Relaxed point defects in Al4Zn4Ag3LiMg4O16 (P1)

Each is one defect in a periodic cell, named by the atoms that it adds and removes. Nearby atoms may have rearranged, and its site needn't be the most stable one. Unless it was free, the lattice is the bulk crystal's, which may come from another functional.

Mg in place of one Ag atom (Ag5Al8Li2Mg9O32Zn8, charge +1), relaxed in r2SCAN:
64
Lattice="6.627 -0.3018 7.578 6.6327 7.5982 0.0049 -6.6747 7.5883 0.0044" pbc="T T T"
O -1.028 2.663 0.214
O -4.007 10.282 0.228
O -1.052 10.277 0.222
O 2.653 10.275 0.226
Mg 4.133 6.878 0.513
Ag -2.521 6.892 0.674
Al 0.854 6.953 0.709
Al 0.743 14.55 0.718
O -0.449 5.772 0.808
O 2.364 5.978 0.769
O 5.908 5.985 0.782
O 2.042 13.365 0.817
Li 0.811 2.364 1.207
Li 0.788 9.966 1.226
Al 4.129 10.087 1.187
Al -2.53 10.15 1.208
O 4.11 8.43 1.916
O 0.815 8.091 2.062
O 7.457 8.099 2.067
O 4.149 3.991 2.241
O -2.544 8.675 2.189
O 4.129 11.453 2.316
Mg -0.832 4.885 2.523
Zn 2.434 4.887 2.549
Mg 5.843 4.921 2.5
Zn 2.434 12.459 2.566
O 0.815 3.803 2.894
O 0.767 11.391 2.894
Mg 2.485 0.501 3.121
Zn -0.865 8.097 3.101
Mg 2.481 8.091 3.109
Zn 5.774 8.104 3.107
O -1.168 6.281 3.908
O 2.747 6.308 3.885
O 5.489 6.29 3.867
O 2.735 13.904 3.93
Ag 4.129 3.056 4.445
Al 0.785 10.482 4.423
Al 7.441 10.492 4.428
O 2.178 9.401 4.533
O 6.038 9.422 4.54
Ag 4.097 10.642 4.548
O -0.608 9.404 4.564
O 8.824 9.399 4.565
Al 4.124 6.203 4.995
Al 4.104 13.8 5.039
Ag 0.805 6.18 5.096
Ag 7.423 6.174 5.095
O 7.465 3.925 5.87
O 7.43 11.52 5.881
O 4.102 4.756 6.036
O 4.132 7.615 6.066
O 4.08 12.387 6.121
Mg 5.818 1.061 6.33
O 10.789 7.523 6.29
Mg 5.783 8.644 6.336
Zn 2.454 8.62 6.356
Zn 9.085 8.649 6.354
Zn 5.8 4.16 6.932
O 0.768 7.666 6.854
O 7.425 7.669 6.851
Mg 2.433 4.155 6.966
Mg 9.069 4.168 6.981
Zn 5.798 11.759 6.953

Zn in place of one O atom (Ag6Al8Li2Mg8O31Zn9, charge +2), loosely relaxed in r2SCAN:
64
Lattice="6.627 -0.3018 7.578 6.6327 7.5982 0.0049 -6.6747 7.5883 0.0044" pbc="T T T"
O -3.852 10.284 0.144
O -1.089 2.671 0.158
O -0.872 10.347 0.23
O 2.531 10.365 0.266
Ag -2.475 6.861 0.601
Ag 4.185 6.952 0.639
Al 0.813 14.528 0.637
O -0.517 5.696 0.691
O 2.232 5.73 0.724
Al 0.848 6.793 0.666
Mg 0.905 11.604 0.653
O -0.451 13.245 0.721
O 2.126 13.273 0.677
Li 0.814 9.243 0.825
Li 0.814 2.375 1.181
Al -2.42 10.164 1.197
Al 4.09 10.197 1.181
O 7.507 8.077 1.99
O 0.804 7.89 2.063
O -2.48 8.634 2.07
O 4.11 8.709 2.149
O 4.15 11.578 2.276
O 4.195 3.898 2.363
Zn 2.466 4.835 2.482
Mg -0.782 4.914 2.494
Mg 5.778 4.994 2.539
Zn 2.564 12.603 2.62
O 0.822 11.5 2.758
O 0.821 3.819 2.937
Zn 5.832 8.221 3.047
Mg 2.537 0.652 3.077
Zn -0.865 8.13 3.108
Mg 2.464 8.1 3.081
O 2.756 6.305 3.806
O 5.547 6.404 3.836
O -1.13 6.303 3.869
O 2.712 14.051 3.864
Al 0.774 10.544 4.304
Ag 4.139 10.507 4.419
O 2.339 1.95 4.543
O 2.12 9.418 4.485
O -0.681 9.551 4.471
Al 7.523 10.545 4.484
O 6.151 9.436 4.582
Ag 4.21 3.489 4.768
Al 4.139 6.26 4.864
Al 4.098 13.885 4.94
Ag 0.851 6.13 5.058
Ag 7.456 6.221 5.105
O 7.467 3.965 5.765
O 3.983 12.379 5.872
O 4.132 7.575 6.032
O 7.474 11.502 6.025
O 10.806 7.654 6.064
Mg 5.827 1.093 6.248
Zn 2.455 8.641 6.297
Mg 5.79 8.62 6.307
Zn 9.156 8.686 6.301
Zn 2.864 4.374 6.642
Zn 5.598 11.824 6.659
Zn 5.781 4.117 6.814
O 0.776 7.666 6.793
Mg 9.085 4.127 6.867
O 7.464 7.712 6.931

Zn in place of one O atom (Ag6Al8Li2Mg8O31Zn9, charge +4), relaxed in r2SCAN:
64
Lattice="6.627 -0.3018 7.578 6.6327 7.5982 0.0049 -6.6747 7.5883 0.0044" pbc="T T T"
O -1.078 10.176 0.23
O 2.672 10.178 0.237
O -0.995 2.665 0.304
O -4.053 10.238 0.32
Al 0.786 14.116 0.324
Ag 4.076 6.922 0.601
Ag -2.559 6.906 0.69
Al 0.793 6.897 0.707
O 2.164 13.215 0.728
O -0.533 5.699 0.83
O 2.112 5.677 0.78
O -0.631 13.296 0.769
Li 0.78 4.429 0.932
Zn 0.809 2.162 1.046
Li 0.786 9.923 1.286
Al -2.505 10.086 1.267
Al 4.102 10.102 1.26
O 0.822 8.043 2.039
O -2.473 8.608 2.218
O 4.071 8.59 2.178
O 4.177 3.894 2.318
O 4.074 11.458 2.356
Mg 5.857 4.843 2.529
Mg -0.972 4.889 2.575
Zn 2.598 4.923 2.57
Zn 2.367 12.372 2.557
O 0.778 3.609 2.693
O 0.759 11.31 2.971
Zn -0.772 8.083 3.142
Mg 2.408 8.094 3.154
Zn 5.405 8.067 3.415
Mg 2.968 0.473 3.557
O 5.481 6.223 3.89
O -1.098 6.261 3.937
O 2.713 6.299 3.926
O 2.763 13.778 3.886
Al 7.447 10.466 4.368
Ag 4.242 2.986 4.483
Al 0.778 10.44 4.521
Ag 4.067 10.521 4.503
O 6.092 9.372 4.578
O 8.839 9.445 4.613
O -0.569 9.316 4.652
O 2.146 9.327 4.65
Al 4.101 6.139 5.013
Al 4.139 13.684 5.01
Ag 0.813 6.12 5.059
Ag 7.48 6.1 5.054
O 7.416 11.559 5.795
O 7.451 3.846 6.01
O 4.042 4.695 6.007
O 4.147 7.568 6.046
O 10.728 7.589 5.95
O 4.156 12.26 6.021
Mg 5.722 0.999 6.39
Zn 9.049 8.535 6.416
Zn 2.521 8.567 6.394
Mg 5.808 8.566 6.372
Zn 5.693 4.187 6.821
O 7.407 7.55 6.825
Mg 2.451 3.963 6.881
Mg 9.205 4.116 6.872
Zn 5.764 11.583 6.916
O 0.755 7.859 7.365

Zn in place of one O atom (Ag6Al8Li2Mg8O31Zn9, charge -2), loosely relaxed in r2SCAN:
64
Lattice="6.627 -0.3018 7.578 6.6327 7.5982 0.0049 -6.6747 7.5883 0.0044" pbc="T T T"
O -1.058 2.707 0.238
O -4.001 10.258 0.253
O 2.589 10.209 0.367
O -1.065 10.259 0.418
Al 0.764 6.928 0.722
Ag 4.143 6.935 0.704
Al 0.832 14.539 0.66
O -0.57 5.793 0.798
O 2.14 5.816 0.801
O -0.526 13.389 0.759
O 2.118 13.364 0.963
Li 0.862 2.37 1.15
Al 4.117 10.196 1.239
Li 0.698 9.849 1.333
Al -2.568 10.071 1.29
O 7.563 8.143 1.945
O 0.789 8.021 2.12
O -2.57 8.546 2.15
O 4.108 8.707 2.173
O 4.145 3.927 2.307
O 4.112 11.561 2.336
Mg -0.816 4.885 2.5
Mg 5.843 4.872 2.482
Zn 2.475 4.895 2.553
Zn 2.405 12.446 2.68
O 0.835 3.817 2.852
Zn 5.887 8.235 2.889
O 0.757 11.325 2.907
Mg 2.497 0.429 3.095
Zn -0.946 8.053 3.09
Mg 2.47 8.152 3.118
O 5.793 6.42 3.696
O 3.115 6.445 3.757
O -1.222 6.239 3.907
O 2.652 13.872 3.994
O 6.142 9.468 4.302
Al 0.748 10.444 4.445
Al 7.563 10.509 4.41
O 8.865 9.313 4.521
O -0.628 9.351 4.547
Ag 4.159 10.565 4.52
O 2.132 9.392 4.555
Ag 4.241 3.147 4.718
Al 4.517 6.707 4.848
Al 4.052 13.791 5.046
Zn 2.783 5.053 5.238
Ag 0.531 5.93 5.243
Ag 7.404 6.153 5.29
O 4.347 8.164 5.799
O 7.471 3.873 5.887
O 10.789 7.61 6.103
O 3.996 12.34 6.067
O 7.147 10.81 6.154
Mg 6.053 9.025 6.293
Mg 5.78 1.081 6.357
Zn 2.491 8.576 6.356
Zn 9.128 8.684 6.358
Zn 5.674 4.185 6.749
O 0.748 7.733 6.852
O 7.445 7.733 6.925
Mg 9.046 4.13 7.012
Zn 5.613 11.716 7.001
Ag 4.009 6.076 7.304
Mg 8.541 11.578 7.264

Zn in place of one O atom (Ag6Al8Li2Mg8O31Zn9, charge -4), loosely relaxed in r2SCAN:
64
Lattice="6.627 -0.3018 7.578 6.6327 7.5982 0.0049 -6.6747 7.5883 0.0044" pbc="T T T"
O -1.06 10.127 0.151
O -3.984 10.16 0.167
O -0.92 2.518 0.429
Ag -2.581 6.945 0.362
O 2.554 10.166 0.43
O -0.581 13.373 0.644
O 2.151 5.79 0.661
Al 0.793 6.918 0.711
Al 0.773 14.515 0.704
Ag 4.123 6.972 0.848
O -0.469 5.802 1.133
Al -2.521 10.008 1.142
Li 0.938 2.345 1.164
Li 0.654 9.895 1.173
Al 4.14 10.265 1.248
O 1.986 13.327 1.153
O 7.592 8.188 1.947
O 4.176 3.924 2.04
O 0.71 8.173 1.974
O -2.54 8.558 2.163
O 4.104 8.84 2.243
Mg 5.83 4.903 2.394
O 4.142 11.601 2.403
Zn 2.499 4.887 2.457
Mg -0.768 4.885 2.767
Zn 2.378 12.427 2.829
Zn 5.918 8.448 2.917
O 0.676 11.342 2.95
O 0.914 3.81 2.955
Mg 2.361 8.38 2.959
Mg 2.498 0.37 3.13
Zn -0.869 7.981 3.154
O 2.762 6.576 3.346
O 5.561 6.591 3.261
O -1.095 6.262 4.1
O 2.681 13.871 4.097
Ag 4.065 3.156 4.429
Al 4.199 6.657 4.389
O 1.982 9.4 4.514
O 6.195 9.536 4.472
Al 0.618 10.467 4.497
Ag 4.042 10.51 4.545
Al 7.634 10.509 4.486
O -0.723 9.339 4.578
O 8.872 9.268 4.564
Al 4.105 13.794 5.122
O 4.153 8.154 5.347
Ag 6.522 5.864 5.427
Ag 1.776 5.937 5.454
O 7.511 3.751 5.995
Zn 4.124 5.001 6.029
O 7.406 11.333 6.03
O 4.067 12.287 6.048
O 10.779 7.594 6.205
Mg 5.845 8.603 6.18
Zn 2.445 8.484 6.263
Mg 5.778 1.046 6.383
Zn 9.107 8.606 6.406
O 0.699 7.607 6.816
O 7.448 7.628 6.83
Zn 5.718 11.672 6.901
Mg 9.124 4.081 6.96
Zn 5.818 4.091 7.251
Mg 8.868 11.667 7.321

Zn in place of one O atom (Ag6Al8Li2Mg8O31Zn9, charge +3, atomic moments summing to 0.5 μB), relaxed in r2SCAN:
64
Lattice="6.627 -0.3018 7.578 6.6327 7.5982 0.0049 -6.6747 7.5883 0.0044" pbc="T T T"
O -1.131 10.194 0.208
O 2.716 10.208 0.223
O -0.928 2.643 0.317
O 2.539 2.624 0.334
Al 0.774 14.211 0.488
Ag -2.486 6.885 0.691
Al 0.807 6.864 0.72
Ag 4.047 6.894 0.678
O 2.104 5.631 0.785
O -0.508 5.655 0.836
O -0.625 13.296 0.795
O 2.167 13.278 0.781
Li 0.791 4.257 0.958
Zn 0.777 1.883 1.167
Li 0.788 9.906 1.262
Al -2.555 10.091 1.253
Al 4.144 10.113 1.256
O 0.825 8.02 2.054
O -2.512 8.614 2.208
O 4.114 8.621 2.2
O 4.144 3.893 2.313
O 4.105 11.488 2.336
Mg 5.83 4.825 2.534
Mg -0.928 4.905 2.62
Zn 2.537 4.894 2.621
Zn 2.39 12.375 2.578
O 0.784 3.717 2.811
O 0.763 11.318 2.937
Zn -0.812 8.092 3.131
Mg 2.447 8.1 3.152
Zn 5.664 8.065 3.217
Mg 2.71 0.459 3.322
O 5.488 6.244 3.866
O -1.121 6.297 3.949
O 2.719 6.311 3.929
O 2.744 13.813 3.903
Al 7.448 10.466 4.41
Ag 4.17 2.96 4.488
Al 0.78 10.452 4.486
Ag 4.122 10.528 4.5
O -0.584 9.354 4.62
O 2.161 9.364 4.62
O 6.09 9.358 4.572
O 8.824 9.392 4.591
Al 4.117 6.175 4.997
Al 4.119 13.742 5.027
Ag 0.806 6.15 5.095
Ag 7.449 6.141 5.054
O 7.436 11.53 5.844
O 7.456 3.881 5.951
O 4.069 4.716 5.996
O 4.135 12.279 6.008
O 4.136 7.568 6.081
O 10.753 7.571 6.072
Mg 5.739 1.011 6.356
Zn 9.07 8.547 6.402
Zn 2.5 8.57 6.36
Mg 5.798 8.568 6.361
Zn 5.72 4.183 6.815
Mg 2.462 4.032 6.921
Mg 9.19 4.103 6.864
O 7.413 7.567 6.859
Zn 5.766 11.626 6.91
O 0.753 7.759 7.114

Zn in place of one O atom (Ag6Al8Li2Mg8O31Zn9, charge -1, atomic moments summing to 0.6 μB), loosely relaxed in r2SCAN:
64
Lattice="6.627 -0.3018 7.578 6.6327 7.5982 0.0049 -6.6747 7.5883 0.0044" pbc="T T T"
O -1.039 2.684 0.237
O 2.594 10.224 0.342
O -3.986 10.289 0.266
O -1.076 10.297 0.44
Al 0.867 14.557 0.648
Al 0.789 6.941 0.743
Ag 4.198 6.923 0.677
O -0.465 13.364 0.716
O -0.528 5.782 0.805
O 2.168 5.829 0.828
O 2.176 13.392 0.901
Li 0.869 2.385 1.183
Al 4.117 10.196 1.222
Li 0.711 9.838 1.342
Al -2.573 10.083 1.327
O 7.568 8.151 1.945
O 0.778 8.033 2.139
O -2.576 8.557 2.155
O 4.101 8.704 2.155
O 4.117 11.564 2.323
O 4.136 3.909 2.398
Mg 5.876 4.813 2.41
Mg -0.83 4.913 2.519
Zn 2.447 4.87 2.545
Zn 2.426 12.491 2.654
Zn 5.863 8.177 2.84
O 0.794 3.785 2.88
O 0.808 11.32 2.877
Mg 2.5 0.487 3.115
Zn -0.96 8.125 3.115
Mg 2.473 8.152 3.111
O 5.806 6.35 3.628
O 3.093 6.437 3.767
O -1.299 6.295 3.86
O 2.593 13.911 3.984
O 6.109 9.324 4.345
Al 7.484 10.434 4.41
Al 0.794 10.462 4.431
O 2.298 1.831 4.523
Ag 4.205 10.561 4.492
O 2.173 9.394 4.56
O -0.653 9.46 4.565
Ag 4.262 3.396 4.836
Al 4.546 6.579 4.788
Al 3.999 13.824 5.022
Zn 2.584 5.15 5.218
Ag 0.331 5.97 5.264
Ag 7.37 6.175 5.286
O 7.537 3.889 5.873
O 4.341 7.9 5.936
O 3.987 12.355 6.021
O 10.782 7.633 6.091
O 7.114 10.776 6.135
Mg 5.8 1.078 6.342
Zn 9.116 8.695 6.348
Mg 6.001 8.96 6.343
Zn 2.521 8.63 6.362
O 0.792 7.745 6.834
Zn 5.85 4.14 6.858
O 7.454 7.73 6.936
Mg 9.079 4.16 7.018
Zn 5.589 11.711 6.952
Ag 4.058 5.856 7.246
Mg 8.46 11.565 7.284

Zn in place of one O atom (Ag6Al8Li2Mg8O31Zn9, charge -3, atomic moments summing to 0.6 μB), loosely relaxed in r2SCAN:
64
Lattice="6.627 -0.3018 7.578 6.6327 7.5982 0.0049 -6.6747 7.5883 0.0044" pbc="T T T"
O -3.991 10.178 0.18
O -1.074 10.175 0.187
O -0.935 2.547 0.363
O 2.597 10.162 0.401
Ag -2.545 6.998 0.486
O 2.16 5.8 0.62
Al 0.788 6.915 0.699
O -0.59 13.386 0.688
Al 0.783 14.507 0.711
Ag 4.116 6.973 0.81
O -0.438 5.752 1.094
O 2.007 13.309 1.094
Li 0.918 2.327 1.175
Li 0.632 9.915 1.195
Al -2.54 10.029 1.179
Al 4.165 10.234 1.251
O 0.692 8.179 1.952
O 7.574 8.152 1.982
O 4.144 3.911 2.136
O -2.551 8.58 2.195
O 4.142 8.805 2.245
Zn 2.441 4.875 2.398
Mg 5.817 4.878 2.398
O 4.141 11.587 2.378
Mg -0.775 4.883 2.743
Zn 2.386 12.437 2.795
Mg 2.352 8.39 2.912
O 0.687 11.339 2.928
O 0.89 3.787 2.952
Zn 5.918 8.366 2.977
Mg 2.499 0.41 3.168
Zn -0.87 8.008 3.166
O 2.729 6.573 3.278
O 5.552 6.499 3.413
O -1.097 6.27 4.07
O 2.664 13.875 4.081
Al 4.086 6.66 4.379
O 1.997 9.375 4.501
O 6.199 9.486 4.507
Al 0.643 10.454 4.47
Ag 4.053 10.493 4.527
Al 7.604 10.5 4.487
Ag 4.062 3.269 4.558
O 8.908 9.33 4.588
O -0.729 9.371 4.579
Al 4.104 13.789 5.091
Ag 1.758 5.895 5.405
Ag 6.652 5.893 5.366
O 4.153 8.111 5.371
O 7.546 3.778 5.943
O 7.379 11.362 6.012
O 4.081 12.282 6.015
Zn 4.147 5.13 6.15
O 10.779 7.586 6.178
Mg 5.811 8.62 6.236
Zn 2.445 8.484 6.277
Mg 5.79 1.017 6.359
Zn 9.102 8.575 6.401
O 0.72 7.592 6.821
O 7.421 7.624 6.814
Mg 9.146 4.084 6.933
Zn 5.706 11.701 6.915
Zn 5.921 4.08 7.168
Mg 8.828 11.636 7.296

Zn in place of one Al atom (Ag6Al7Li2Mg8O32Zn9, charge -1), relaxed in r2SCAN:
64
Lattice="6.627 -0.3018 7.578 6.6327 7.5982 0.0049 -6.6747 7.5883 0.0044" pbc="T T T"
O -4.017 10.289 0.242
O -1.046 10.281 0.232
O -1.025 2.633 0.252
O 2.638 10.247 0.258
Ag -2.518 6.914 0.645
O 2.167 5.812 0.73
Al 0.817 6.938 0.71
Ag 4.128 6.982 0.7
O -0.575 13.41 0.747
Al 0.778 14.537 0.711
O -0.513 5.796 0.818
O 2.105 13.386 0.808
Li 0.817 2.364 1.219
Li 0.788 9.951 1.224
Al -2.531 10.132 1.202
Al 4.123 10.158 1.226
O 0.799 8.103 2.047
O 7.487 8.114 2.04
O 4.147 3.954 2.246
O -2.543 8.684 2.216
O 4.104 8.711 2.233
O 4.12 11.567 2.282
Mg -0.812 4.893 2.518
Zn 2.426 4.87 2.494
Mg 5.839 4.891 2.453
Zn 2.396 12.473 2.556
O 0.787 3.754 2.876
O 0.77 11.353 2.882
Mg 2.489 0.499 3.131
Zn -0.866 8.097 3.12
Mg 2.456 8.102 3.141
Zn 5.801 8.116 3.118
O 5.619 6.3 3.738
O 2.616 6.295 3.767
O -1.154 6.272 3.877
O 2.709 13.891 3.902
Ag 4.111 3.103 4.447
Al 0.767 10.482 4.429
Al 7.45 10.486 4.427
Ag 4.097 10.59 4.468
O -0.612 9.405 4.572
O 2.145 9.403 4.563
O 6.06 9.425 4.577
O 8.816 9.389 4.565
Zn 4.129 6.167 5.002
Al 4.1 13.79 4.984
Ag 0.829 6.189 5.107
Ag 7.381 6.181 5.112
O 7.466 3.92 5.869
O 7.444 11.514 5.872
O 10.781 7.613 6.045
O 4.084 12.336 6.004
O 4.114 4.578 6.155
O 4.119 7.725 6.19
Mg 5.786 1.05 6.339
Zn 2.433 8.617 6.371
Mg 5.79 8.649 6.352
Zn 9.11 8.621 6.364
Mg 9.1 4.154 6.937
O 0.744 7.668 6.857
O 7.429 7.673 6.863
Zn 5.78 11.759 6.911
Mg 2.424 4.132 6.99
Zn 5.82 4.147 6.962

Al in place of one O atom (Ag6Al9Li2Mg8O31Zn8, charge +1), loosely relaxed in r2SCAN:
64
Lattice="6.627 -0.3018 7.578 6.6327 7.5982 0.0049 -6.6747 7.5883 0.0044" pbc="T T T"
O -0.939 10.215 0.192
O 2.606 10.211 0.179
O -3.824 10.293 0.31
O -1.098 2.88 0.467
Ag -2.539 6.854 0.584
Al 0.851 6.883 0.648
Ag 4.174 6.99 0.592
O -0.525 5.785 0.675
O 2.206 5.753 0.728
O 2.113 13.402 0.748
O -0.53 13.402 0.807
Al 0.789 14.586 0.823
Li 0.91 2.165 1.066
Li 0.826 9.904 1.242
Al -2.347 10.044 1.277
Al 3.983 10.108 1.29
O 0.858 8.038 1.988
Mg -0.922 4.583 2.149
O -2.368 8.528 2.188
O 4.058 8.613 2.238
Zn 2.667 4.74 2.291
O 7.561 7.985 2.302
O 4.297 3.778 2.428
O 3.932 11.466 2.371
Mg 5.894 4.868 2.499
Zn 2.355 12.538 2.579
O 0.794 11.345 2.906
O 0.849 3.967 3.068
Zn 5.773 8.087 3.12
Mg 2.672 0.492 3.213
Zn -0.736 8.016 3.192
Mg 2.423 7.99 3.181
O -0.997 5.795 3.796
O 5.424 6.266 3.784
O 2.588 5.995 3.865
O 2.852 13.875 3.932
Al 0.762 5.374 4.311
Al 7.536 10.348 4.42
Al 0.791 10.488 4.459
Ag 4.144 10.541 4.518
O 2.396 1.889 4.57
O 2.168 9.371 4.601
O 6.137 9.353 4.593
O -0.667 9.492 4.641
Ag 4.195 3.464 4.9
Al 4.09 6.06 4.902
Ag 7.432 6.111 4.966
Al 4.267 13.685 4.969
Ag 0.688 7.419 5.328
O 7.459 11.674 5.661
O 7.518 3.91 5.903
O 4.138 7.494 5.954
O 10.902 7.585 5.978
O 4.168 12.294 6.056
Mg 5.819 8.526 6.331
Zn 9.168 8.496 6.323
Mg 5.654 1.299 6.529
Zn 2.617 8.668 6.466
Zn 5.723 4.27 6.748
O 7.484 7.575 6.769
Mg 9.167 4.122 6.914
Mg 2.354 4.105 6.977
Zn 5.821 11.746 6.966
O 0.701 8.114 7.35

Al in place of one O atom (Ag6Al9Li2Mg8O31Zn8, charge +3), loosely relaxed in r2SCAN:
64
Lattice="6.627 -0.3018 7.578 6.6327 7.5982 0.0049 -6.6747 7.5883 0.0044" pbc="T T T"
O -1.161 2.669 0.169
O -4.061 10.218 0.237
O -1.08 10.24 0.198
O 2.5 5.898 0.599
Ag -2.559 6.767 0.632
Al 0.949 6.882 0.633
O -0.366 5.746 0.739
O 5.719 5.965 0.685
Al 0.638 14.545 0.675
O 1.878 13.339 0.758
Al 3.937 10.307 1.068
Li 0.703 2.366 1.224
Li 0.849 10.001 1.243
Al -2.571 10.121 1.188
O 0.779 8.065 1.916
Ag 4.661 7.438 2.018
O 7.453 8.037 2.074
O -2.526 8.61 2.087
O 4.041 11.758 2.085
O 4.127 3.949 2.229
O 3.554 9.086 2.236
Mg -0.822 4.899 2.432
Mg 5.83 4.813 2.485
Zn 2.44 4.859 2.513
Zn 2.296 12.504 2.528
O 0.807 3.789 2.808
O 0.733 11.313 2.827
Mg 2.556 0.482 3.033
Zn -0.875 8.097 3.009
Mg 2.208 8.218 3.273
Zn 6.483 7.924 3.726
O -1.194 6.273 3.81
O 2.77 6.361 3.767
O 5.597 6.199 3.926
O 2.579 13.892 3.934
Ag 4.121 10.49 4.156
Al 0.667 10.544 4.424
Al 7.489 10.554 4.372
Ag 4.083 3.027 4.451
O -0.659 9.371 4.522
O 8.793 9.361 4.484
O 6.085 9.507 4.713
O 2.09 9.552 4.74
Al 4.054 13.747 4.848
Al 4.104 6.193 4.94
Ag 0.801 6.309 4.981
Ag 7.522 6.461 5.653
O 7.424 11.681 5.729
O 7.322 4.115 5.762
O 4.034 4.763 5.976
O 4.057 7.591 6.018
O 4.056 12.392 6.113
Mg 5.699 1.056 6.306
O 10.769 7.344 6.265
Zn 8.862 8.548 6.312
Zn 2.372 8.521 6.409
Mg 5.664 8.574 6.394
Zn 5.81 11.498 6.696
Mg 8.969 3.915 6.76
O 0.636 7.66 6.838
Mg 2.359 4.225 6.875
Zn 5.706 4.168 6.901
Al 10.723 6.018 7.465
O 9.148 10.003 7.572

Al in place of one O atom (Ag6Al9Li2Mg8O31Zn8, charge +5), loosely relaxed in r2SCAN:
64
Lattice="6.627 -0.3018 7.578 6.6327 7.5982 0.0049 -6.6747 7.5883 0.0044" pbc="T T T"
O 2.57 10.242 0.111
O -1.142 2.643 0.19
O -1.079 10.286 0.235
O -4.054 10.259 0.258
O 2.485 5.989 0.391
O 5.688 5.953 0.624
O -0.387 5.796 0.713
Ag -2.639 6.788 0.672
Al 0.601 14.541 0.672
O 1.825 13.32 0.795
Al 1.008 6.738 0.934
Li 0.702 2.371 1.216
Li 0.839 10.01 1.245
Al -2.576 10.158 1.216
Al 4.012 10.24 1.173
O 0.86 8.113 1.944
Ag 4.329 7.13 2.029
O 7.389 8.067 2.032
O -2.534 8.64 2.096
O 4.047 11.756 2.08
O 4.129 3.983 2.266
Mg -0.828 4.874 2.409
O 3.773 9.052 2.418
Mg 5.852 4.821 2.477
Zn 2.311 12.486 2.521
Zn 2.438 4.7 2.73
O 0.772 3.75 2.847
O 0.744 11.335 2.865
Mg 2.494 0.502 2.964
Zn -0.876 8.13 2.982
Mg 2.259 8.294 3.373
Zn 6.186 8.032 3.492
O -1.115 6.295 3.73
O 2.722 6.344 3.77
O 5.516 6.21 3.94
O 2.663 13.945 3.863
Ag 4.106 10.644 4.215
Al 0.665 10.547 4.445
Al 7.447 10.502 4.417
Ag 4.147 3.021 4.454
O 8.781 9.332 4.461
O -0.64 9.36 4.506
O 6.054 9.456 4.717
O 2.115 9.619 4.819
Al 4.136 13.771 4.754
Ag 0.766 6.228 5.041
Al 4.043 6.155 4.98
Ag 7.508 6.182 5.087
O 7.266 4.066 5.819
O 7.472 11.599 5.785
O 4 4.712 5.993
O 4.102 12.425 6.02
O 3.977 7.544 6.051
O 10.812 7.399 6.173
Zn 9.447 8.877 6.162
Mg 5.803 1.079 6.305
Mg 5.385 8.752 6.35
Zn 2.338 8.539 6.474
Mg 8.981 3.914 6.706
O 0.656 7.622 6.819
Zn 5.877 11.591 6.797
Zn 5.665 4.147 6.932
Mg 2.37 4.191 6.967
Al 10.742 6.053 7.34

Al in place of one O atom (Ag6Al9Li2Mg8O31Zn8, charge -1), loosely relaxed in r2SCAN:
64
Lattice="6.627 -0.3018 7.578 6.6327 7.5982 0.0049 -6.6747 7.5883 0.0044" pbc="T T T"
O -1.022 10.215 0.146
O -3.941 10.27 0.198
O -1.094 2.859 0.29
O 2.652 10.303 0.321
Ag -2.381 6.779 0.39
O 2.267 5.847 0.612
Al 0.869 6.935 0.734
Ag 4.287 6.985 0.701
O -0.472 13.346 0.731
Al 0.805 14.577 0.742
Li 0.814 2.166 0.883
O 2.178 13.457 0.911
O -0.369 5.733 0.968
Li 0.832 9.895 1.21
Al -2.468 10.036 1.154
Al 4.121 10.229 1.311
O -2.518 8.514 2.031
O 0.852 8.075 2.092
O 7.509 8.077 2.146
Zn 2.714 4.827 2.153
O 4.095 8.72 2.236
O 4.288 3.782 2.286
Mg 5.928 4.806 2.42
O 4.148 11.573 2.441
Mg -0.789 4.929 2.653
Zn 2.419 12.475 2.655
O 0.822 11.297 2.876
Mg 2.583 0.396 3.095
Zn 5.774 8.051 3.057
Zn -0.881 8.151 3.093
Mg 2.484 8.056 3.166
O 1.002 3.999 3.259
O 2.844 6.171 3.649
O 5.544 6.221 3.699
O -1.265 6.377 3.883
O 2.633 13.859 4.036
Al 7.51 10.211 4.445
Al 0.728 10.444 4.431
O 6.053 9.312 4.528
O 8.951 9.266 4.541
O -0.775 9.518 4.536
Al 1.798 4.993 4.623
O 2.058 9.303 4.576
Ag 4.042 10.493 4.551
Ag 4.029 3.494 4.834
Al 4.256 6.072 4.9
Al 4.065 13.825 5.058
Ag 7.312 6.096 5.199
Ag 0.453 6.666 5.439
O 4.111 7.593 5.813
O 7.476 3.821 5.893
O 7.514 11.288 5.866
O 4.139 12.327 6.005
O 10.804 7.645 6.131
Mg 5.777 8.537 6.312
Mg 5.654 1.309 6.382
Zn 2.425 8.512 6.356
Zn 9.121 8.636 6.418
Mg 9.127 4.119 6.848
Zn 5.739 4.398 6.867
O 7.453 7.707 6.915
Zn 5.824 11.717 6.854
Mg 2.389 4.173 7.106
O 0.596 8.045 7.172
